Relaxed surfaces of PtMoO5 (P21/c)

Miller indices refer to the conventional cell with roughly a = 5.4 Å, b = 4.7 Å, c = 12.7 Å, beta = 102.2°. A slab's termination, or an adsorbate's site, needn't be the most stable one. Unless it was free, the lattice is the bulk crystal's, which may come from another functional.

A (10-2) slab (12 Mo, 60 O and 12 Pt atoms), relaxed in r2SCAN:
84
Lattice="4.7292 0 0 0 14.6287 0 0 0 28.7254" pbc="T T F"
O 1.637 4.975 6.683
O 0.728 12.289 6.683
Mo 0.957 5.129 8.209
Mo 1.408 12.443 8.209
O 4.336 3.919 8.3
O 2.757 11.233 8.3
O 0.435 6.853 8.462
O 1.929 14.168 8.462
O 2.783 1.991 9.014
O 4.311 9.305 9.014
O 2.048 4.608 9.518
O 0.317 11.922 9.518
Pt 1.298 0.998 9.66
Pt 1.066 8.312 9.66
Pt 3.519 3.466 10.055
Pt 3.575 10.78 10.055
O 2.69 7.246 10.194
O 4.403 14.56 10.194
O 0.419 2.455 10.681
O 1.946 9.769 10.681
O 4.312 5.177 10.918
O 2.782 12.492 10.918
O 1.969 0.518 11.449
O 0.396 7.832 11.449
Mo 3.496 6.592 11.615
Mo 3.598 13.906 11.615
O 2.619 3.092 11.771
O 4.475 10.406 11.771
O 2.091 5.826 12.418
O 0.273 13.141 12.418
Mo 1.17 2.376 12.575
Mo 1.195 9.69 12.575
O 4.38 1.096 12.811
O 2.714 8.41 12.811
O 0.405 3.835 13.247
O 1.96 11.149 13.247
O 4.321 6.523 13.542
O 2.773 13.837 13.542
O 2.023 1.747 14.012
O 0.342 9.061 14.012
Pt 1.175 5.466 14.136
Pt 1.189 12.781 14.136
Pt 3.554 0.695 14.59
Pt 3.54 8.009 14.59
O 2.706 4.415 14.714
O 4.387 11.729 14.714
O 1.956 6.952 15.184
O 0.408 14.267 15.184
O 4.325 2.327 15.479
O 2.769 9.641 15.479
O 0.35 5.066 15.915
O 2.015 12.38 15.915
Mo 3.559 3.785 16.15
Mo 3.535 11.1 16.15
O 2.638 0.335 16.307
O 4.456 7.649 16.307
O 2.11 3.069 16.954
O 0.255 10.383 16.954
Mo 1.131 6.884 17.111
Mo 1.233 14.198 17.111
O 2.761 5.644 17.277
O 4.333 12.958 17.277
O 0.417 0.984 17.807
O 1.947 8.298 17.807
O 4.31 3.706 18.044
O 2.783 11.021 18.044
O 0.326 6.23 18.532
O 2.039 13.544 18.532
Pt 1.21 2.696 18.671
Pt 1.154 10.01 18.671
Pt 3.431 5.163 19.065
Pt 3.663 12.478 19.065
O 2.681 1.554 19.207
O 4.413 8.868 19.207
O 1.947 4.17 19.712
O 0.418 11.485 19.712
O 2.8 6.622 20.264
O 4.294 13.936 20.264
O 0.393 2.243 20.425
O 1.972 9.557 20.425
Mo 3.772 1.032 20.516
Mo 3.322 8.346 20.516
O 3.092 1.187 22.042
O 4.002 8.501 22.042

A (001) slab (4 Mo, 20 O and 4 Pt atoms), relaxed in r2SCAN:
28
Lattice="4.7292 0 0 0 5.3182 0 0 0 27.0361" pbc="T T F"
O 2.067 4.238 7.405
O 0.342 0.697 8.513
O 4.5 3.306 8.562
Mo 1.205 4.443 8.828
Pt 3.599 1.723 9.268
O 1.968 2.738 9.824
O 2.705 0.007 9.884
O 0.296 4.341 11.035
O 4.312 1.602 11.075
Pt 1.162 2.624 11.624
Mo 3.491 5.183 11.957
O 2.094 0.981 12.214
O 2.689 3.632 12.255
O 4.302 0.112 13.531
O 0.427 2.76 13.505
O 2.635 1.892 14.822
O 2.04 4.559 14.781
Mo 1.238 3.008 15.079
Pt 3.567 0.248 15.413
O 0.417 1.27 15.961
O 4.433 3.85 16.001
O 2.761 0.134 17.212
O 2.024 2.865 17.152
Pt 1.13 1.15 17.768
Mo 3.525 3.748 18.208
O 4.387 2.176 18.524
O 0.229 4.884 18.474
O 2.662 3.952 19.631

A (10-3) slab (12 Mo, 60 O and 12 Pt atoms), relaxed in r2SCAN:
84
Lattice="4.7292 0 0 0 18.0239 0 0 0 26.844" pbc="T T F"
O 1.589 5.096 6.433
O 4.305 3.619 7.71
Mo 0.905 4.844 7.946
O 2.683 1.585 7.954
Pt 1.255 0.468 8.415
O 0.716 12.237 8.366
O 4.41 17.271 8.508
O 0.381 6.428 8.643
O 2.752 15.195 8.753
O 2.012 4.026 9.077
Pt 3.467 2.758 9.291
O 2.715 10.648 9.579
O 0.318 1.639 9.663
O 4.275 8.646 9.806
Mo 3.591 16.246 9.753
Mo 1.409 11.877 9.854
O 1.965 17.562 9.985
Pt 1.029 7.53 10.184
O 2.65 6.361 10.437
O 0.267 15.301 10.368
O 4.261 4.173 10.571
O 2.043 13.349 10.689
O 2.557 1.971 10.855
O 0.282 11.038 10.947
Pt 3.543 9.803 11.187
O 4.418 17.805 11.44
Mo 1.178 1.02 11.537
O 1.914 8.671 11.541
Mo 3.465 5.368 11.635
O 2.782 15.813 11.65
O 0.355 6.592 11.782
Pt 1.218 14.623 11.966
O 2.064 4.417 12.223
O 4.43 13.443 12.254
O 0.388 2.285 12.515
O 2.779 11.246 12.474
O 2.044 0.107 12.779
O 4.454 9.023 12.756
Pt 3.582 16.962 13.054
O 2.667 6.803 13.249
Mo 1.172 8.13 13.369
O 0.424 15.79 13.364
O 4.305 4.818 13.48
Mo 3.557 12.478 13.475
O 2.062 13.805 13.595
Pt 1.147 3.646 13.79
O 2.685 2.477 14.065
O 0.275 11.585 14.088
O 4.341 0.299 14.329
O 1.951 9.362 14.37
O 0.299 7.164 14.59
O 2.665 16.191 14.621
Pt 3.511 5.985 14.878
O 4.374 14.016 15.062
O 1.947 4.795 15.194
Mo 1.264 15.24 15.209
Mo 3.551 1.564 15.307
O 2.815 11.937 15.303
O 0.311 2.803 15.404
Pt 1.186 10.805 15.657
O 4.447 9.57 15.897
O 2.172 0.613 15.989
O 2.686 7.259 16.155
O 0.469 16.435 16.273
O 2.079 14.246 16.407
O 4.462 5.307 16.476
Pt 3.7 13.077 16.66
O 2.764 3.046 16.859
Mo 3.32 8.731 16.99
O 0.455 11.962 17.038
Mo 1.138 4.362 17.091
O 4.411 0.945 17.181
O 2.014 9.96 17.265
Pt 1.262 17.85 17.553
O 2.717 16.582 17.767
O 1.977 5.413 18.091
O 4.348 14.18 18.201
O 0.319 3.337 18.336
Pt 3.474 2.116 18.429
O 4.013 8.37 18.478
O 2.046 0.999 18.89
Mo 3.824 15.764 18.898
O 0.424 16.988 19.134
O 3.141 15.512 20.411

A (010) slab (12 Mo, 60 O and 12 Pt atoms), relaxed in r2SCAN:
84
Lattice="5.3182 0 0 2.4457 12.3984 0 0 0 30.2827" pbc="T T F"
O 6.563 10.508 6.747
O 0.682 1.32 8.367
Pt 4.42 2.118 8.439
Mo 6.208 10.278 8.377
O 4.19 3.906 8.672
O 4.623 11.097 8.725
O 6.224 8.54 8.809
O 3.025 1.334 9.351
O 7.409 11.135 9.394
O 1.315 3.537 9.645
O 5.06 6.179 9.646
O 3.803 8.767 9.774
Mo 1.593 1.811 10.397
Pt 5.008 4.349 10.413
Mo 5.255 7.765 10.445
Pt 3.692 10.589 10.406
O 1.277 0.141 10.907
O 5.126 2.477 11.164
O 5.437 10.013 11.233
O 3.343 4.964 11.31
O 1.549 7.584 11.265
O 2.475 2.519 11.889
O 4.006 0.11 12.01
O 6.063 4.888 11.989
O 4.309 7.55 11.969
O 2.634 10.027 12.036
Pt 4.145 1.94 12.802
Mo 2.325 4.744 12.782
Pt 2.635 8.185 12.776
Mo 6.24 10.915 12.793
O 4.033 3.792 13.521
O 2.505 6.329 13.546
O 6.226 8.804 13.612
O 4.675 11.158 13.613
O 0.481 1.388 13.686
O 7.296 11.15 14.242
O 3.08 1.396 14.335
O 1.488 3.768 14.299
O 5.182 6.241 14.375
O 3.69 8.746 14.4
Pt 5.065 4.376 15.127
Mo 5.4 7.839 15.123
Mo 1.518 1.64 15.159
Pt 3.629 10.576 15.156
O 1.3 0.042 15.908
O 5.126 2.547 15.882
O 1.644 7.596 15.947
O 3.414 4.951 16.04
O 5.37 9.968 15.983
O 4.363 7.587 16.597
O 3.942 0.13 16.737
O 2.345 2.604 16.671
O 6.112 4.959 16.67
O 2.596 9.992 16.761
Pt 4.071 1.986 17.507
Mo 2.358 4.716 17.49
Pt 2.709 8.139 17.481
Mo 6.207 10.943 17.501
O 4.07 3.828 18.246
O 0.427 1.351 18.314
O 2.57 6.309 18.272
O 4.627 11.087 18.294
O 6.357 8.718 18.394
O 2.986 1.384 19.018
O 1.555 3.814 19.05
O 7.225 11.163 18.973
O 3.689 8.676 19.119
O 5.159 6.34 19.376
Mo 1.373 1.566 19.838
Pt 5.128 4.39 19.877
Mo 5.475 8.01 19.886
Pt 3.572 10.548 19.869
O 5.239 2.568 20.509
O 5.197 9.736 20.637
O 3.624 12.378 20.637
O 3.527 4.935 20.889
O 1.588 7.533 20.932
O 2.342 2.341 21.474
O 6.059 4.898 21.558
O 2.754 10.105 21.611
Pt 2.984 8.318 21.844
Mo 2.326 4.079 21.906
O 4.564 7.519 21.916
O 2.681 4.309 23.535
